Relaxed point defects in MgP2 (Pna21)

Each is one defect in a periodic cell, named by the atoms that it adds and removes. Nearby atoms may have rearranged, and its site needn't be the most stable one. Unless it was free, the lattice is the bulk crystal's, which may come from another functional.

Ta in place of one P atom (Mg16P31Ta, atomic moments summing to 1 μB), loosely relaxed in r2SCAN:
48
Lattice="0 10.7454 0 -9.8448 5.3727 0 0 5.3727 10.4855" pbc="T T T"
Mg -3.411 7.444 0.074
Mg -8.537 11.625 0.174
P -9.818 14.798 0.734
P -4.88 4.141 0.801
P -4.884 9.404 0.885
P -3.544 5.514 1.796
P -8.49 7.978 1.773
P -3.801 11.015 1.825
P -8.629 13.406 1.911
Mg -0.958 4.61 1.965
Mg -1.489 10.244 2.636
Mg -6.324 14.022 2.701
Mg -6.223 8.435 2.792
P -0.043 6.881 3.297
P -9.837 17.647 3.266
P -5.041 11.921 3.429
P -4.716 6.472 3.455
P -1.232 3.077 4.164
P -1.227 8.342 4.443
P -6.164 10.408 4.511
P -6.059 15.857 4.475
Mg -3.448 12.939 5.173
Mg -8.381 16.735 5.19
Mg -8.451 11.366 5.26
Mg -3.429 7.443 5.426
P -0.139 4.02 5.887
P -9.834 14.721 5.976
P -4.854 9.504 6.067
P -4.951 14.833 6.089
P -8.729 18.676 6.907
P -3.704 11.073 6.999
P -8.801 13.265 7.283
P -3.94 16.339 7.285
Mg -1.47 10.303 7.835
Mg -6.457 8.594 7.868
Mg -1.593 15.512 7.904
Mg -6.388 13.836 7.999
P -9.83 17.669 8.551
P -0.283 6.914 8.74
P -4.888 11.935 8.657
P -5.379 17.162 8.773
P -1.469 8.535 9.682
P -6.07 10.432 9.655
P -1.166 13.724 9.701
Ta -8.848 14.202 10.037
P -6.418 15.588 9.965
Mg -8.286 11.343 10.444
Mg -3.683 7.457 10.463

Ta in place of one P atom (Mg16P31Ta, charge +2), loosely relaxed in r2SCAN:
48
Lattice="0 10.7454 0 -9.8448 5.3727 0 0 5.3727 10.4855" pbc="T T T"
Mg -8.392 11.409 0.045
Mg -7.991 5.908 0.089
P -9.766 9.22 0.736
P -4.788 9.54 0.706
P -0.024 9.482 0.725
P -4.874 4.182 0.761
Ta -0.496 1.538 1.042
P -3.702 5.667 1.799
P -3.567 11.001 1.783
P -8.707 13.323 1.804
Mg -1.459 4.809 2.63
Mg -6.375 13.989 2.61
Mg -6.141 8.661 2.655
Mg -1.469 9.993 2.911
P -0.03 6.858 3.332
P -4.867 12.022 3.301
P -4.969 6.564 3.367
P -9.813 17.552 3.385
P -6.085 10.561 4.344
P -1.198 2.965 4.405
P -6.14 15.818 4.408
P -1.137 8.202 4.63
Mg -8.369 11.302 5.231
Mg -3.47 12.945 5.23
Mg -3.51 7.497 5.274
Mg -8.366 16.591 5.306
P -9.773 9.264 5.931
P -4.884 9.566 5.924
P -4.925 14.901 6.006
P -9.675 14.502 6.138
P -3.674 11.036 6.941
P -3.766 16.404 7.043
P -8.651 18.51 7.027
P -8.588 12.975 7.249
Mg -1.504 4.813 7.774
Mg -6.377 8.595 7.777
Mg -1.42 10.319 7.762
Mg -6.326 13.968 7.939
P -4.823 11.98 8.565
P -0.049 12.276 8.645
P -4.996 17.346 8.608
P -0.217 6.831 8.781
P -5.968 10.441 9.539
P -1.308 8.47 9.647
P -1.203 13.81 9.633
P -6.129 15.869 9.718
Mg -3.582 7.546 10.478
Mg -3.395 12.875 10.477

Ta in place of one P atom (Mg16P31Ta, charge +4), loosely relaxed in r2SCAN:
48
Lattice="0 10.7454 0 -9.8448 5.3727 0 0 5.3727 10.4855" pbc="T T T"
Mg -8.232 11.413 0.026
Mg -3.591 7.639 0.064
Mg -3.442 2.261 0.2
P -8.276 8.781 0.301
P -5.047 4.209 0.81
Ta -8.586 6.479 0.84
P -0.002 9.356 0.825
P -4.882 9.703 0.794
P -3.851 5.721 1.803
P -3.678 11.114 1.922
P -8.71 13.183 1.859
Mg -6.58 8.701 2.549
Mg -6.435 13.99 2.725
Mg -1.405 10.352 2.82
Mg -1.72 4.962 2.984
P -9.415 17.519 3.221
P -5.149 6.651 3.324
P -0.145 6.918 3.418
P -4.966 12.055 3.44
P -1.01 2.792 4.239
P -6.217 10.562 4.373
P -1.249 8.419 4.507
P -6.146 15.845 4.477
Mg -3.611 7.702 5.139
Mg -8.431 11.358 5.26
Mg -3.463 12.922 5.304
Mg -8.373 16.573 5.361
P -9.784 9.201 5.898
P -5.011 9.657 5.97
P -4.851 14.985 6.045
P -0.047 9.256 6.17
P -3.656 5.822 6.894
P -3.993 11.119 7.208
P -8.664 13.13 7.173
P -8.668 18.549 7.194
Mg -1.58 4.806 7.696
Mg -1.641 10.437 7.733
Mg -6.16 8.557 7.853
Mg -6.465 14.21 8.021
P -4.624 17.524 8.632
P -9.801 12.04 8.714
P -5.218 12.119 8.753
P -0.127 12.233 8.756
Mg -8.668 9.691 9.062
P -1.273 13.841 9.665
P -5.934 16.165 9.655
P -6.418 10.717 9.973
P -0.535 7.862 10.451

Ta in place of one P atom (Mg16P31Ta, charge -2), loosely relaxed in r2SCAN:
48
Lattice="0 10.7454 0 -9.8448 5.3727 0 0 5.3727 10.4855" pbc="T T T"
Mg -3.497 2.092 0.07
Mg -8.166 5.821 0.314
P -0.055 9.316 0.66
P -4.857 9.45 0.75
P -4.925 4.071 0.782
Ta -9.534 8.115 0.995
P -3.711 5.567 1.783
P -3.753 10.971 1.828
P -8.748 13.274 1.794
P -8.599 9.971 1.917
Mg -6.659 8.327 2.327
Mg -1.376 4.667 2.593
Mg -1.402 10.295 2.604
Mg -6.438 13.917 2.65
P -9.813 17.699 3.13
P -4.998 6.548 3.319
P -0.173 6.912 3.352
P -5.068 11.859 3.378
P -6.182 10.267 4.349
P -1.25 8.455 4.437
P -6.139 15.805 4.414
P -1.289 13.648 4.479
Mg -8.458 11.2 5.081
Mg -8.472 16.676 5.07
Mg -3.492 7.495 5.183
Mg -3.566 12.852 5.231
P -9.839 9.226 5.979
P -4.905 9.46 5.971
P -9.772 14.635 6.019
P -4.917 14.878 6.028
P -3.664 5.629 7.001
P -3.769 10.988 7.008
P -8.666 13.054 7.04
P -8.639 18.453 6.968
Mg -6.362 8.486 7.807
Mg -1.472 10.213 7.826
Mg -1.351 4.882 7.914
Mg -6.428 13.918 7.896
P -4.999 11.883 8.625
P -4.878 17.3 8.6
P -9.833 17.525 8.597
P -0.032 6.95 8.874
P -6.122 10.322 9.611
P -1.221 13.64 9.58
P -6.054 15.807 9.636
P -1.379 8.471 9.688
Mg -3.468 12.81 10.468
Mg -8.237 16.84 10.48

Ta in place of one P atom (Mg16P31Ta, charge -4), relaxed in r2SCAN:
48
Lattice="0 10.7454 0 -9.8448 5.3727 0 0 5.3727 10.4855" pbc="T T T"
Mg -8.557 10.829 0.101
Mg -3.32 2.261 0.316
P -4.946 4.287 0.691
P -4.972 9.524 0.736
P -9.69 14.469 0.697
P -3.769 5.849 1.602
Ta -0.252 2.601 1.676
P -8.517 12.983 1.752
P -3.911 11.012 1.851
Mg -1.318 5.265 2.032
P -8.04 6.816 2.226
Mg -1.486 10.277 2.335
Mg -6.321 8.532 2.655
Mg -6.37 14.096 2.684
P -2.342 3.128 2.841
P -4.704 6.666 3.434
P -9.828 12.233 3.377
P -5.121 11.918 3.484
P -1.071 12.308 3.785
P -1.107 8.49 4.255
P -6.226 10.365 4.515
P -5.919 15.965 4.509
Mg -8.446 16.997 4.799
Mg -3.283 12.938 5.1
Mg -3.228 7.538 5.289
Mg -8.516 11.276 5.424
P -9.654 14.879 5.719
P -4.8 9.481 5.992
P -4.615 15.013 6.04
P -0.102 4 6.235
P -8.629 13.317 6.879
P -8.612 18.562 6.949
P -3.627 11.028 6.96
P -3.553 5.772 7.219
Mg -6.383 14.04 7.627
Mg -1.255 10.15 7.705
Mg -6.343 8.523 7.819
Mg -1.288 4.929 8.19
P -4.959 12.006 8.455
P -9.73 17.468 8.568
P -4.903 17.387 8.774
P -6.138 10.512 9.476
P -6.167 15.813 9.589
P -1.099 13.495 9.667
P -0.841 8.89 9.939
P -0.996 6.643 10.134
Mg -3.522 13.013 10.314
Mg -8.382 11.154 10.482

Ta in place of one P atom (Mg16P31Ta, charge -3, atomic moments summing to 0.5 μB), loosely relaxed in r2SCAN:
48
Lattice="0 10.7454 0 -9.8448 5.3727 0 0 5.3727 10.4855" pbc="T T T"
Mg -8.374 5.865 0.053
Mg -3.343 2.152 0.389
P -9.744 14.553 0.638
P -4.922 4.241 0.688
P -5.062 9.436 0.715
P -3.791 5.836 1.597
P -8.545 13.029 1.641
P -3.923 10.855 1.836
Ta -0.309 2.43 1.878
Mg -1.43 5.164 2.094
P -8.085 6.694 2.378
Mg -1.502 10.165 2.461
Mg -6.325 8.42 2.699
Mg -6.34 14.03 2.67
P -2.441 3.06 2.924
P -9.792 12.188 3.272
P -5.126 11.833 3.445
P -4.705 6.604 3.462
P -1.22 12.234 3.914
P -1.077 8.384 4.275
P -6.209 10.291 4.494
P -5.885 15.877 4.54
Mg -8.363 16.87 4.909
Mg -3.404 12.859 5.162
Mg -3.239 7.514 5.29
Mg -8.464 11.258 5.326
P -9.671 14.773 5.807
P -0.146 4.06 6.037
P -4.807 9.435 6
P -4.573 14.982 6.086
P -8.632 18.689 6.83
P -8.545 13.221 6.868
P -3.656 10.979 7
P -3.536 5.785 7.217
Mg -6.348 14.002 7.641
Mg -6.369 8.54 7.818
Mg -1.278 10.223 7.79
Mg -1.148 5.155 8.022
P -9.809 17.666 8.39
P -4.977 11.958 8.482
P -4.879 17.409 8.774
P -6.164 10.483 9.523
P -1.148 13.7 9.546
P -6.135 15.827 9.538
P -0.867 7.118 10.041
P -0.576 9.325 10.218
Mg -8.461 16.524 10.227
Mg -3.515 13 10.291

Ta in place of one P atom (Mg16P31Ta, charge -1, atomic moments summing to 0.5 μB), loosely relaxed in r2SCAN:
48
Lattice="0 10.7454 0 -9.8448 5.3727 0 0 5.3727 10.4855" pbc="T T T"
Mg -3.529 2.056 0.019
Mg -8.258 11.48 0.007
Mg -8.125 5.825 0.189
P -0.028 9.363 0.698
P -4.877 9.45 0.733
P -4.887 4.074 0.77
Ta -9.581 8.033 1.039
P -3.699 5.585 1.768
P -3.766 10.96 1.811
P -8.728 13.295 1.808
P -8.627 9.912 1.883
Mg -6.623 8.374 2.373
Mg -1.369 4.77 2.614
Mg -1.451 10.254 2.644
Mg -6.415 13.931 2.636
P -0.032 12.29 3.225
P -4.98 6.555 3.311
P -0.142 6.937 3.374
P -5.074 11.857 3.358
P -6.18 10.288 4.366
P -1.317 13.678 4.435
P -6.126 15.811 4.4
P -1.23 8.441 4.484
Mg -8.45 11.212 5.116
Mg -8.445 16.651 5.116
Mg -3.489 7.489 5.195
Mg -3.57 12.835 5.206
P -0.01 3.854 5.943
P -4.893 9.464 5.969
P -4.901 14.872 5.999
P -9.757 14.631 6.061
P -3.687 5.622 7.004
P -3.735 10.981 6.988
P -8.666 18.47 6.969
P -8.673 13.052 7.093
Mg -6.374 8.494 7.786
Mg -1.386 4.857 7.883
Mg -1.464 10.215 7.858
Mg -6.401 13.909 7.872
P -4.949 11.892 8.599
P -0.015 12.192 8.616
P -4.937 17.278 8.582
P -0.05 6.894 8.852
P -6.062 10.327 9.587
P -1.204 13.7 9.617
P -6.097 15.787 9.631
P -1.377 8.415 9.675
Mg -3.452 12.837 10.463

Ta in place of one P atom (Mg16P31Ta, charge +1, atomic moments summing to 0.5 μB), loosely relaxed in r2SCAN:
48
Lattice="0 10.7454 0 -9.8448 5.3727 0 0 5.3727 10.4855" pbc="T T T"
Mg -3.458 7.558 0.019
Mg -8.39 11.487 0.023
Mg -3.36 1.972 0.129
P -4.672 4.079 0.798
P -9.638 9.34 0.797
P -5.078 9.414 0.755
P -0.049 9.638 0.77
Ta -0.183 1.536 1.033
P -3.67 5.694 1.828
P -8.671 13.437 1.757
P -3.837 10.828 1.854
Mg -6.708 8.413 2.534
Mg -1.389 4.889 2.633
Mg -6.339 14.004 2.598
Mg -1.582 10.158 2.887
P -5.032 6.595 3.332
P -5.088 11.883 3.335
P -9.837 12.353 3.302
P -9.794 17.597 3.439
P -1.194 3.024 4.411
P -6.246 10.367 4.359
P -6.129 15.817 4.421
P -1.151 8.308 4.57
Mg -3.506 12.897 5.137
Mg -3.511 7.503 5.196
Mg -8.403 11.335 5.226
Mg -8.373 16.613 5.34
P -4.931 9.485 5.913
P -9.795 9.304 5.977
P -4.853 14.902 5.982
P -9.732 14.598 6.132
P -3.71 10.997 6.872
P -3.709 5.676 7.016
P -8.552 13.081 7.145
P -8.695 18.534 7.085
Mg -1.455 4.895 7.808
Mg -6.332 8.486 7.796
Mg -1.472 10.311 7.835
Mg -6.276 13.951 7.886
P -4.808 11.903 8.563
P -0.006 6.823 8.74
P -0.141 12.351 8.695
P -4.884 17.319 8.672
P -5.808 10.276 9.568
P -6.17 15.864 9.639
P -1.107 8.438 9.714
P -1.245 13.936 9.689
Mg -7.814 11.279 10.413

Ta in place of one P atom (Mg16P31Ta, charge +3, atomic moments summing to 0.6 μB), loosely relaxed in r2SCAN:
48
Lattice="0 10.7454 0 -9.8448 5.3727 0 0 5.3727 10.4855" pbc="T T T"
Mg -8.323 6.02 0.083
P -4.885 4.091 0.678
P -4.79 9.489 0.677
P -9.634 14.553 0.718
P -3.498 5.454 1.641
P -8.59 12.898 1.644
P -3.616 11.001 1.69
P -8.543 8.043 1.928
Ta -0.667 4.047 1.982
Mg -1.465 9.939 2.503
Mg -6.342 13.853 2.525
Mg -6.148 8.661 2.642
P -0.041 6.397 3.049
P -0.26 12.41 3.126
P -4.778 6.507 3.245
P -4.816 11.973 3.29
Mg -2.743 5.17 4.199
P -1.225 7.901 4.22
P -6.094 10.578 4.346
P -6.089 15.835 4.258
P -1.169 3.106 4.479
Mg -8.443 16.603 5.092
Mg -8.369 11.333 5.207
Mg -3.438 12.785 5.245
Mg -3.588 7.718 5.281
P -0.039 9.066 5.74
P -4.797 14.937 5.842
P -9.709 9.328 6.014
P -4.995 9.611 5.998
P -8.617 18.445 6.924
P -3.682 5.704 6.957
P -3.711 11 7.038
P -8.725 13.171 7.119
Mg -1.457 10.154 7.773
Mg -6.319 13.939 7.777
Mg -1.376 4.993 7.929
Mg -6.418 8.611 7.896
P -0.059 12.2 8.478
P -4.899 11.98 8.608
P -4.93 17.343 8.577
P -0.086 7.146 8.882
P -1.09 13.756 9.577
P -6.057 15.782 9.576
P -6.111 10.524 9.665
P -1.067 8.872 10.007
Mg -8.463 16.45 10.283
Mg -3.359 7.577 10.403
Mg -3.332 12.856 10.415
